Relaxed point defects in CsAg5Se3 (P42/mnm)

Each is one defect in a periodic cell, named by the atoms that it adds and removes. Nearby atoms may have rearranged, and its site needn't be the most stable one. Unless it was free, the lattice is the bulk crystal's, which may come from another functional.

As in place of one Se atom (Ag60AsCs12Se35, charge -1), loosely relaxed in r2SCAN:
108
Lattice="0 0 13.2076 14.1819 0 0 0 14.1819 0" pbc="T T T"
Ag 5.554 0.168 0.001
Se 11.788 5.449 0.008
Ag 11.126 8.248 0.007
Ag 13.98 8.563 0.002
Ag 8.295 11.114 0.006
Ag 2.621 11.6 -0.001
Se 5.473 11.724 0.009
Ag 8.592 13.984 0.001
Ag 1.238 10.111 2.044
Ag 13.08 4.044 2.13
Ag 1.535 7.277 2.11
Ag 10.137 1.137 2.205
Se 12.726 1.446 2.208
Ag 7.28 1.522 2.187
Se 4.644 1.614 2.203
Se 1.657 4.598 2.24
Ag 4.529 4.624 2.173
Cs 8.719 5.487 2.201
Ag 12.664 6.906 2.207
Cs 5.485 8.696 2.212
Ag 9.631 9.557 2.204
Se 12.473 9.563 2.208
Se 9.519 12.554 2.194
Se 1.428 12.726 2.206
Ag 6.879 12.654 2.217
Ag 4.013 13.022 2.221
Ag 13.984 8.637 4.332
Ag 5.558 0.19 4.409
Cs 1.583 1.571 4.412
Se 8.711 2.441 4.389
Ag 11.666 2.582 4.389
Ag 5.9 3.056 4.382
Se 11.742 5.48 4.419
Ag 0.2 5.555 4.365
Se 5.665 5.651 4.397
Ag 3.051 5.95 4.359
Ag 11.123 8.291 4.419
Se 8.498 8.514 4.408
Se 2.424 8.706 4.424
Ag 8.254 11.114 4.396
Ag 2.466 11.587 4.384
Se 5.451 11.733 4.414
Cs 12.593 12.59 4.399
Ag 8.603 13.98 4.409
Ag 10.135 1.158 6.602
Ag 7.273 1.535 6.59
Se 12.718 1.455 6.599
Se 4.639 1.624 6.605
Ag 13.04 4.056 6.595
Se 1.623 4.623 6.602
Ag 4.535 4.619 6.6
Cs 8.694 5.494 6.602
Ag 12.661 6.918 6.617
Ag 1.527 7.247 6.584
Cs 5.464 8.684 6.6
Se 12.553 9.545 6.599
Ag 9.61 9.595 6.603
Ag 1.145 10.117 6.605
Ag 6.896 12.641 6.615
Se 9.533 12.55 6.597
Se 1.444 12.721 6.603
Ag 4.027 12.999 6.607
Ag 5.559 0.191 8.794
Cs 1.582 1.569 8.794
Se 8.711 2.441 8.79
Ag 11.663 2.584 8.806
Ag 5.898 3.057 8.808
Se 11.741 5.482 8.812
Ag 0.2 5.562 8.819
Se 5.664 5.651 8.805
Ag 3.049 5.955 8.829
Ag 11.123 8.296 8.795
Se 8.498 8.515 8.791
Se 2.425 8.702 8.756
Ag 8.252 11.113 8.827
Ag 2.457 11.587 8.826
Se 5.451 11.734 8.809
Cs 12.591 12.592 8.799
Ag 8.605 13.981 8.799
Ag 13.988 8.641 8.884
Ag 10.137 1.136 10.999
Se 12.725 1.447 10.991
Ag 7.282 1.521 10.993
Se 4.646 1.613 11.007
Se 1.651 4.601 10.958
Ag 4.518 4.633 11.026
Cs 8.715 5.487 11.001
Ag 12.664 6.913 11.021
Cs 5.482 8.698 10.992
Ag 9.63 9.552 11.003
Se 12.472 9.566 10.987
Se 9.519 12.554 11
Se 1.429 12.726 10.999
Ag 6.881 12.658 11.013
Ag 4.017 13.022 10.985
Ag 13.07 4.048 11.05
Ag 1.543 7.284 11.079
Ag 1.222 10.111 11.164
Cs 1.589 1.591 13.206
Se 8.724 2.442 13.194
Ag 11.645 2.503 13.201
Ag 5.895 3.013 13.195
Ag 0.328 5.623 13.194
Se 5.749 5.6 13.204
Ag 3.215 6.238 13.206
Se 8.5 8.514 13.204
As 2.41 8.747 13.197
Cs 12.601 12.578 13.204

As in place of one Se atom (Ag60AsCs12Se35, charge +1), relaxed in r2SCAN:
108
Lattice="0 0 13.2076 14.1819 0 0 0 14.1819 0" pbc="T T T"
Ag 5.534 0.187 0.001
Cs 1.59 1.602 0.014
Ag 11.593 2.461 0.006
Se 11.797 5.441 0.005
Se 5.714 5.629 0
Ag 0.306 5.667 0.042
Ag 11.116 8.169 0.023
Ag 8.362 11.139 0.024
Se 5.454 11.732 0.014
Ag 13.115 4.031 2.145
Ag 1.575 7.3 2.121
Ag 1.158 10.09 2.05
Se 1.454 12.671 2.138
Ag 10.134 1.134 2.242
Se 12.731 1.44 2.196
Ag 7.279 1.52 2.171
Se 4.632 1.625 2.211
Ag 4.584 4.573 2.175
Cs 8.707 5.475 2.193
Cs 5.506 8.702 2.208
Ag 9.682 9.539 2.212
Se 12.497 9.544 2.163
Se 9.511 12.562 2.185
Ag 6.878 12.675 2.205
Ag 4.036 13.037 2.234
Se 1.665 4.64 2.267
Ag 12.627 6.893 2.253
Ag 5.97 3.069 4.345
Ag 13.935 8.623 4.343
Ag 5.563 0.217 4.42
Cs 1.597 1.581 4.417
Se 8.724 2.447 4.381
Ag 11.745 2.609 4.398
Ag 0.191 5.548 4.403
Se 11.738 5.466 4.407
Se 5.651 5.674 4.397
Ag 3.056 5.914 4.384
Se 8.497 8.535 4.39
Se 2.387 8.724 4.397
Ag 8.193 11.142 4.359
Ag 2.396 11.596 4.364
Se 5.428 11.753 4.413
Cs 12.55 12.597 4.376
Ag 8.593 13.99 4.433
Ag 11.084 8.296 4.516
Ag 10.13 1.238 6.595
Se 12.717 1.434 6.597
Ag 7.258 1.546 6.58
Se 4.62 1.632 6.614
Ag 13.133 4.017 6.635
Ag 4.671 4.508 6.589
Se 1.65 4.666 6.636
Cs 8.69 5.499 6.592
Ag 12.646 6.864 6.622
Ag 1.514 7.286 6.572
Cs 5.453 8.697 6.605
Se 12.525 9.525 6.573
Ag 9.427 9.71 6.612
Ag 1.073 10.122 6.59
Ag 6.902 12.631 6.639
Se 9.534 12.555 6.583
Se 1.446 12.711 6.595
Ag 4.038 12.992 6.578
Ag 11.096 8.274 8.725
Ag 5.559 0.214 8.785
Cs 1.59 1.581 8.815
Se 8.721 2.449 8.785
Ag 11.719 2.595 8.817
Ag 5.973 3.067 8.821
Se 11.744 5.452 8.791
Se 5.652 5.679 8.796
Ag 3.052 5.9 8.779
Se 8.505 8.528 8.805
Ag 13.946 8.602 8.799
Se 2.392 8.731 8.807
Ag 2.498 11.601 8.79
Se 5.442 11.751 8.818
Cs 12.559 12.601 8.79
Ag 8.601 13.991 8.767
Ag 0.198 5.533 8.869
Ag 8.229 11.129 8.92
Se 12.502 9.532 10.949
Ag 10.131 1.146 10.96
Ag 7.275 1.523 10.991
Se 12.73 1.456 11.001
Se 4.628 1.629 11.014
Ag 4.625 4.573 11.004
Se 1.686 4.666 11.032
Cs 8.711 5.473 10.995
Ag 12.599 6.882 10.99
Ag 1.493 7.297 11.018
Cs 5.511 8.705 11.005
Ag 9.688 9.512 11.019
Se 9.513 12.566 10.983
Se 1.44 12.7 10.999
Ag 4.023 13.05 10.957
Ag 13.137 4.035 11.149
Ag 1.262 10.096 11.081
Ag 6.875 12.668 11.069
Se 8.719 2.461 13.19
Ag 5.907 3.027 13.198
Ag 3.172 6.192 13.175
Se 8.51 8.54 13.202
Ag 13.966 8.613 13.154
As 2.388 8.755 13.204
Ag 2.627 11.532 13.158
Cs 12.562 12.583 13.175
Ag 8.603 14.014 13.204

As in place of one Se atom (Ag60AsCs12Se35, atomic moments summing to 0.7 μB), relaxed in r2SCAN:
108
Lattice="0 0 13.2076 14.1819 0 0 0 14.1819 0" pbc="T T T"
Cs 1.592 1.601 0.002
Se 11.799 5.448 0.008
Ag 0.323 5.63 0.002
Ag 11.128 8.227 0.012
Ag 8.304 11.117 0.009
Se 5.463 11.722 0.007
Ag 13.076 4.035 2.138
Ag 1.551 7.284 2.115
Ag 1.21 10.101 2.064
Ag 10.136 1.137 2.209
Se 12.734 1.443 2.206
Ag 7.278 1.522 2.185
Se 4.64 1.617 2.204
Se 1.657 4.616 2.249
Ag 4.536 4.623 2.176
Cs 8.716 5.476 2.199
Ag 12.658 6.898 2.219
Cs 5.513 8.694 2.211
Ag 9.645 9.558 2.205
Se 12.494 9.553 2.198
Ag 6.882 12.649 2.214
Se 9.518 12.551 2.193
Se 1.449 12.689 2.182
Ag 4.033 13.04 2.219
Ag 13.962 8.627 4.349
Ag 5.566 0.193 4.413
Cs 1.587 1.581 4.413
Se 8.714 2.441 4.389
Ag 11.667 2.57 4.39
Ag 5.904 3.057 4.379
Ag 0.199 5.546 4.376
Se 11.743 5.472 4.414
Se 5.66 5.656 4.397
Ag 3.055 5.945 4.373
Ag 11.113 8.276 4.429
Se 8.509 8.52 4.404
Se 2.409 8.719 4.406
Ag 8.253 11.122 4.395
Ag 2.474 11.608 4.382
Se 5.442 11.732 4.412
Cs 12.571 12.592 4.395
Ag 8.603 13.984 4.411
Ag 10.134 1.165 6.601
Ag 7.271 1.539 6.59
Se 12.723 1.454 6.599
Se 4.634 1.626 6.606
Ag 13.037 4.047 6.603
Se 1.629 4.64 6.614
Ag 4.559 4.605 6.597
Cs 8.691 5.487 6.6
Ag 12.647 6.905 6.615
Ag 1.526 7.263 6.585
Cs 5.482 8.686 6.605
Se 12.547 9.543 6.591
Ag 9.584 9.607 6.605
Ag 1.135 10.113 6.598
Se 9.53 12.548 6.597
Ag 6.894 12.639 6.615
Se 1.448 12.704 6.6
Ag 4.037 13.016 6.602
Ag 5.569 0.195 8.792
Cs 1.583 1.58 8.8
Se 8.712 2.442 8.79
Ag 11.659 2.573 8.807
Ag 5.902 3.06 8.809
Ag 0.2 5.547 8.826
Se 11.743 5.472 8.809
Se 5.658 5.66 8.802
Ag 3.051 5.944 8.809
Ag 11.117 8.279 8.786
Se 8.513 8.519 8.8
Ag 13.963 8.631 8.843
Se 2.408 8.722 8.8
Ag 8.247 11.121 8.833
Ag 2.476 11.601 8.814
Se 5.443 11.733 8.809
Cs 12.571 12.597 8.799
Ag 8.604 13.984 8.796
Ag 10.136 1.139 10.995
Ag 7.279 1.525 10.992
Se 12.731 1.45 10.993
Se 4.64 1.619 11.006
Se 1.659 4.632 10.987
Ag 4.536 4.639 11.019
Cs 8.714 5.476 11
Ag 12.643 6.901 11.013
Cs 5.511 8.698 10.998
Ag 9.641 9.553 11.009
Se 12.498 9.552 10.986
Se 9.518 12.55 10.997
Se 1.441 12.712 11.006
Ag 6.88 12.65 11.022
Ag 4.028 13.042 10.976
Ag 13.073 4.041 11.068
Ag 1.52 7.287 11.053
Ag 1.217 10.109 11.134
Ag 5.558 0.171 13.205
Se 8.721 2.443 13.195
Ag 11.629 2.486 13.205
Ag 5.883 3.015 13.195
Se 5.733 5.609 13.205
Ag 3.2 6.235 13.203
Se 8.516 8.517 13.204
Ag 13.98 8.582 13.203
As 2.408 8.763 13.203
Ag 2.615 11.571 13.188
Cs 12.578 12.586 13.199
Ag 8.596 13.988 13.205

One interstitial H atom (Ag60Cs12HSe36, charge +1), relaxed in r2SCAN:
109
Lattice="0 0 13.2076 14.1819 0 0 0 14.1819 0" pbc="T T T"
Ag 5.471 0.164 0.031
Cs 1.573 1.718 0.032
Ag 11.61 2.471 0.002
Ag 5.903 3.037 0.014
Se 11.715 5.44 0.016
Ag 0.17 5.619 0.008
Ag 11.122 8.137 0.043
Ag 13.971 8.688 0.019
Cs 12.469 12.583 0.029
Ag 8.547 14.005 0.017
Ag 3.023 11.253 0.485
Se 1.428 12.725 2.063
Ag 10.12 1.125 2.199
Se 12.725 1.434 2.216
Ag 7.265 1.541 2.185
Se 4.609 1.675 2.21
Ag 12.999 4.03 2.163
Se 1.607 4.667 2.22
Ag 4.551 4.652 2.201
Cs 8.664 5.485 2.198
Ag 12.622 6.892 2.24
Ag 1.5 7.301 2.191
Cs 5.507 8.676 2.199
Ag 9.634 9.495 2.214
Se 12.511 9.546 2.211
Se 9.492 12.558 2.214
Ag 6.849 12.676 2.206
Ag 1.045 10.144 2.366
Ag 3.995 13.199 2.422
Ag 5.634 0.275 4.426
Cs 1.548 1.629 4.424
Se 8.706 2.463 4.398
Ag 11.635 2.506 4.409
Ag 5.958 3.115 4.356
Se 11.697 5.437 4.427
Ag 0.152 5.551 4.386
Se 5.626 5.703 4.409
Ag 3.02 5.939 4.426
Se 8.467 8.541 4.406
Ag 13.91 8.554 4.415
Se 2.411 8.765 4.404
Ag 8.257 11.144 4.373
Ag 2.305 11.844 4.438
Se 5.392 11.762 4.407
Cs 12.532 12.599 4.42
Ag 8.594 14.01 4.412
Ag 11.06 8.168 4.46
Ag 4.004 13.137 6.444
Ag 1.052 10.144 6.481
Ag 10.121 1.156 6.619
Se 12.723 1.424 6.613
Ag 7.258 1.577 6.595
Se 4.603 1.663 6.617
Ag 13.023 4.017 6.615
Ag 4.641 4.567 6.604
Se 1.606 4.657 6.613
Cs 8.663 5.494 6.622
Ag 12.64 6.866 6.613
Ag 1.476 7.293 6.586
Cs 5.486 8.68 6.611
Se 12.505 9.537 6.614
Ag 9.557 9.572 6.603
Se 9.503 12.554 6.608
Ag 6.866 12.673 6.572
Se 1.427 12.728 6.81
Ag 2.915 11.318 8.491
Ag 11.102 8.165 8.736
Ag 5.496 0.175 8.766
Cs 1.574 1.657 8.816
Se 8.703 2.461 8.814
Ag 11.645 2.503 8.823
Ag 5.941 3.044 8.813
Se 11.701 5.437 8.838
Ag 0.152 5.569 8.8
Se 5.636 5.651 8.835
Ag 3.029 5.751 8.811
Se 8.504 8.522 8.832
Se 2.443 8.656 8.802
Ag 13.968 8.653 8.791
Se 5.558 11.713 8.822
Cs 12.516 12.59 8.809
Ag 8.557 14.009 8.778
Ag 8.508 11.125 8.884
Ag 1.37 10.119 10.941
Ag 10.119 1.153 11
Se 12.74 1.429 11.018
Se 4.6 1.545 11.013
Ag 7.24 1.527 11.008
Ag 12.995 4.037 11.038
Ag 4.595 4.449 11.012
Se 1.592 4.628 11.026
Cs 8.673 5.474 11.014
Ag 12.622 6.929 11
Ag 1.49 7.248 10.967
Cs 5.51 8.656 11.011
Ag 9.789 9.447 11.005
Se 12.612 9.57 11.01
Se 9.571 12.589 11.016
Se 1.439 12.742 11.021
Ag 6.958 12.652 11.002
Ag 4.08 12.79 10.95
H 1.411 12.771 12.517
Se 8.7 2.461 13.198
Se 5.649 5.642 13.192
Ag 3.045 5.853 13.153
Se 8.521 8.518 13.195
Se 2.425 8.67 13.177
Ag 8.54 11.112 13.168
Se 5.575 11.714 13.182

One interstitial H atom (Ag60Cs12HSe36, charge -1), relaxed in r2SCAN:
109
Lattice="0 0 13.2076 14.1819 0 0 0 14.1819 0" pbc="T T T"
Ag 0.198 5.562 0.036
Ag 13.989 8.642 0.049
Ag 8.121 11.107 0.34
Ag 6.068 3.101 0.352
H 7.091 0.001 1.091
Ag 10.175 1.022 1.838
Ag 4.019 13.184 1.844
Ag 1.536 7.288 2.138
Se 12.753 1.434 2.178
Se 4.458 1.755 2.189
Se 1.599 4.645 2.205
Ag 4.429 4.742 2.187
Cs 8.698 5.529 2.184
Ag 12.66 6.913 2.159
Cs 5.49 8.681 2.188
Ag 9.738 9.484 2.192
Se 12.578 9.559 2.2
Se 9.72 12.454 2.189
Se 1.439 12.766 2.188
Ag 12.974 4.019 2.339
Ag 1.201 10.182 2.336
Ag 7.322 1.45 2.352
Ag 6.866 12.735 2.366
Ag 5.332 0.15 4.319
Ag 11.35 2.148 4.322
Ag 5.638 3.035 4.321
Ag 8.552 11.167 4.346
Ag 2.851 12.05 4.325
Ag 8.845 14.052 4.328
Cs 1.515 1.633 4.373
Se 8.644 2.528 4.381
Se 11.75 5.431 4.409
Ag 0.227 5.621 4.395
Se 5.668 5.661 4.407
Ag 3.082 6.083 4.394
Ag 11.095 8.104 4.389
Se 8.514 8.539 4.409
Ag 13.95 8.598 4.403
Se 2.434 8.764 4.388
Se 5.551 11.669 4.403
Cs 12.67 12.582 4.374
Ag 7.25 1.51 6.441
Se 12.718 1.455 6.535
Ag 12.996 4.036 6.504
Ag 1.21 10.17 6.482
Se 1.466 12.749 6.54
Ag 6.93 12.705 6.468
Se 4.621 1.618 6.617
Se 1.63 4.643 6.594
Ag 4.5 4.692 6.608
Cs 8.668 5.507 6.608
Ag 12.63 6.92 6.646
Ag 1.542 7.289 6.631
Cs 5.521 8.686 6.606
Ag 9.702 9.474 6.611
Se 12.554 9.565 6.588
Se 9.566 12.581 6.61
Ag 10.126 1.113 6.774
Ag 4.056 13.082 6.777
Ag 5.965 3.048 8.611
Ag 8.233 11.145 8.598
Ag 0.187 5.574 8.744
Ag 13.991 8.655 8.743
Cs 1.571 1.576 8.783
Se 8.698 2.467 8.767
Ag 11.747 2.577 8.781
Se 11.73 5.471 8.81
Se 5.654 5.644 8.846
Se 2.452 8.73 8.79
Ag 2.432 11.606 8.788
Se 5.493 11.733 8.78
Cs 12.615 12.637 8.78
Ag 5.6 0.18 8.94
Ag 3.07 5.888 8.911
Ag 11.115 8.295 8.936
Se 8.533 8.553 8.851
Ag 8.586 14.022 8.948
Se 12.744 1.441 10.986
Se 4.569 1.568 11.002
Ag 13.152 4.027 10.977
Se 1.65 4.658 10.993
Cs 8.731 5.573 11.018
Ag 12.697 6.882 11.011
Ag 1.491 7.327 10.979
Cs 5.459 8.626 11.019
Se 12.529 9.549 10.991
Ag 1.02 10.19 11.002
Se 9.624 12.629 10.998
Se 1.453 12.769 10.989
Ag 10.119 1.41 11.073
Ag 7.226 1.771 11.059
Ag 4.951 4.282 11.062
Ag 9.232 9.921 11.061
Ag 6.966 12.42 11.065
Ag 4.078 12.776 11.074
Ag 5.648 0.255 13.041
Ag 3.089 5.864 13.029
Ag 8.543 13.955 13.031
Ag 11.099 8.333 13.058
Cs 1.561 1.604 13.204
Se 8.817 2.63 13.187
Ag 11.783 2.691 13.193
Se 11.735 5.521 13.204
Se 5.681 5.684 13.202
Se 8.507 8.521 13.203
Se 2.451 8.683 13.176
Ag 2.411 11.518 13.203
Se 5.37 11.579 13.2
Cs 12.623 12.608 13.202

One interstitial H atom (Ag60Cs12HSe36, atomic moments summing to 0.8 μB), relaxed in r2SCAN:
109
Lattice="0 0 13.2076 14.1819 0 0 0 14.1819 0" pbc="T T T"
Ag 0.188 5.556 0.021
Ag 13.998 8.636 0.029
Ag 6.034 3.092 0.335
Ag 8.149 11.123 0.345
H 7.102 0.007 1.09
Ag 10.152 1.069 1.841
Ag 4.031 13.147 1.846
Ag 1.545 7.283 2.145
Se 12.726 1.456 2.183
Se 4.539 1.701 2.205
Se 1.614 4.648 2.203
Ag 4.445 4.736 2.209
Cs 8.698 5.523 2.206
Ag 12.655 6.914 2.174
Cs 5.484 8.69 2.21
Ag 9.736 9.491 2.22
Se 12.569 9.552 2.198
Se 9.651 12.502 2.21
Se 1.461 12.74 2.194
Ag 7.332 1.448 2.336
Ag 12.969 4.041 2.298
Ag 1.208 10.152 2.306
Ag 6.854 12.751 2.363
Ag 11.293 2.144 4.326
Ag 2.901 12.063 4.336
Ag 5.355 0.132 4.359
Cs 1.531 1.651 4.402
Se 8.621 2.541 4.377
Ag 5.639 3.041 4.366
Se 11.756 5.434 4.416
Ag 0.232 5.61 4.401
Se 5.682 5.652 4.409
Ag 3.086 6.114 4.409
Ag 11.096 8.07 4.406
Se 8.502 8.552 4.41
Ag 13.949 8.59 4.412
Se 2.428 8.758 4.394
Ag 8.554 11.164 4.396
Se 5.569 11.663 4.411
Cs 12.656 12.55 4.397
Ag 8.823 14.07 4.361
Ag 7.264 1.493 6.46
Se 12.694 1.476 6.524
Ag 13.01 4.057 6.535
Ag 1.204 10.15 6.511
Se 1.484 12.732 6.535
Ag 6.915 12.725 6.497
Se 4.622 1.601 6.619
Se 1.642 4.641 6.605
Ag 4.509 4.716 6.601
Cs 8.682 5.51 6.619
Ag 12.642 6.922 6.638
Ag 1.542 7.284 6.621
Cs 5.505 8.696 6.621
Ag 9.697 9.457 6.605
Se 12.543 9.562 6.598
Se 9.567 12.596 6.618
Ag 10.114 1.117 6.81
Ag 4.063 13.069 6.834
Ag 5.961 3.05 8.555
Ag 8.228 11.146 8.55
Cs 1.583 1.59 8.776
Se 8.684 2.475 8.754
Ag 11.752 2.584 8.784
Se 11.732 5.465 8.807
Ag 0.194 5.587 8.757
Ag 13.998 8.648 8.757
Se 2.458 8.736 8.783
Ag 2.411 11.601 8.796
Se 5.509 11.727 8.782
Cs 12.608 12.611 8.769
Ag 5.618 0.193 8.918
Se 5.647 5.633 8.857
Ag 3.057 5.902 8.88
Ag 11.13 8.282 8.902
Se 8.541 8.569 8.859
Ag 8.566 14.008 8.917
Ag 10.106 1.416 11.023
Se 12.719 1.438 10.981
Se 4.566 1.552 11.001
Ag 7.215 1.756 11.014
Ag 13.185 4.028 10.961
Se 1.652 4.666 10.989
Cs 8.745 5.562 10.991
Ag 12.698 6.881 11.01
Ag 1.493 7.328 10.973
Cs 5.44 8.642 10.986
Se 12.526 9.537 10.987
Ag 0.986 10.183 10.991
Ag 6.976 12.44 11.037
Se 9.626 12.654 10.99
Se 1.467 12.767 10.989
Ag 4.076 12.781 11.035
Ag 4.966 4.232 11.054
Ag 9.206 9.982 11.057
Ag 5.66 0.26 13.04
Ag 8.535 13.937 13.041
Ag 3.07 5.856 13.057
Ag 11.123 8.341 13.094
Cs 1.573 1.606 13.187
Se 8.777 2.57 13.169
Ag 11.773 2.69 13.165
Se 11.731 5.506 13.206
Se 5.663 5.669 13.196
Se 8.528 8.546 13.198
Se 2.454 8.696 13.179
Ag 2.416 11.512 13.181
Se 5.407 11.632 13.192
Cs 12.611 12.595 13.183
